Relaxed crystal structures

RhAgHgSn (F-43m), relaxed in r2SCAN+rVV10:
{"group": "F-43m", "cell": {"a": 6.595}, "sites": [["Sn", "4a", 0, 0, 0], ["Hg", "4b", 0.5, 0.5, 0.5], ["Rh", "4c", 0.25, 0.25, 0.25], ["Ag", "4d", 0.75, 0.75, 0.75]]}

LiMgRhSn (F-43m), relaxed in r2SCAN+rVV10:
{"group": "F-43m", "cell": {"a": 6.352}, "sites": [["Sn", "4a", 0, 0, 0], ["Mg", "4b", 0.5, 0.5, 0.5], ["Rh", "4c", 0.25, 0.25, 0.25], ["Li", "4d", 0.75, 0.75, 0.75]]}

LiRhZnSn (F-43m), relaxed in r2SCAN+rVV10:
{"group": "F-43m", "cell": {"a": 6.21}, "sites": [["Sn", "4a", 0, 0, 0], ["Zn", "4b", 0.5, 0.5, 0.5], ["Rh", "4c", 0.25, 0.25, 0.25], ["Li", "4d", 0.75, 0.75, 0.75]]}

LiRuGaSn (F-43m), relaxed in r2SCAN:
{"group": "F-43m", "cell": {"a": 6.269}, "sites": [["Sn", "4a", 0, 0, 0], ["Ga", "4b", 0.5, 0.5, 0.5], ["Ru", "4c", 0.25, 0.25, 0.25], ["Li", "4d", 0.75, 0.75, 0.75]]}

LiNiCuSn (F-43m), relaxed in r2SCAN+rVV10:
{"group": "F-43m", "cell": {"a": 6.016}, "sites": [["Sn", "4a", 0, 0, 0], ["Li", "4b", 0.5, 0.5, 0.5], ["Ni", "4c", 0.25, 0.25, 0.25], ["Cu", "4d", 0.75, 0.75, 0.75]]}

LiRhCdSn (F-43m), relaxed in r2SCAN+rVV10:
{"group": "F-43m", "cell": {"a": 6.413}, "sites": [["Sn", "4a", 0, 0, 0], ["Cd", "4b", 0.5, 0.5, 0.5], ["Rh", "4c", 0.25, 0.25, 0.25], ["Li", "4d", 0.75, 0.75, 0.75]]}

MgRhCuSn (F-43m), relaxed in r2SCAN:
{"group": "F-43m", "cell": {"a": 6.308}, "sites": [["Sn", "4a", 0, 0, 0], ["Mg", "4b", 0.5, 0.5, 0.5], ["Rh", "4c", 0.25, 0.25, 0.25], ["Cu", "4d", 0.75, 0.75, 0.75]]}

Li3Rh4AgCd4Sn4 (P-43m), relaxed in r2SCAN+rVV10:
{"group": "P-43m", "cell": {"a": 6.447}, "sites": [["Ag", "1a", 0, 0, 0], ["Li", "3c", 0, 0.5, 0.5], ["Rh", "1b", 0.5, 0.5, 0.5], ["Rh", "3d", 0.5, 0, 0], ["Sn", "4e", 0.2528, 0.2528, 0.2528], ["Cd", "4e", 0.7476, 0.7476, 0.7476]]}

TiSn2 (Fddd), relaxed in r2SCAN+rVV10:
{"group": "Fddd", "origin": 1, "cell": {"a": 9.328, "b": 5.541, "c": 9.582}, "sites": [["Ti", "8a", 0, 0, 0], ["Sn", "16e", 0.3248, 0, 0]]}

HfSn2 (Fddd), relaxed in r2SCAN+rVV10:
{"group": "Fddd", "origin": 1, "cell": {"a": 9.526, "b": 5.636, "c": 9.856}, "sites": [["Hf", "8a", 0, 0, 0], ["Sn", "16e", 0.3308, 0, 0]]}

Li3Rh4AgCd4Sn4 (P-42m), relaxed in r2SCAN+rVV10:
{"group": "P-42m", "cell": {"a": 6.428, "c": 6.522}, "sites": [["Rh", "1a", 0, 0, 0], ["Rh", "1b", 0.5, 0.5, 0.5], ["Ag", "1c", 0, 0, 0.5], ["Li", "1d", 0.5, 0.5, 0], ["Rh", "2e", 0.5, 0, 0], ["Li", "2f", 0.5, 0, 0.5], ["Sn", "4n", 0.2536, 0.2536, 0.2372], ["Cd", "4n", 0.7465, 0.7465, 0.7505]]}
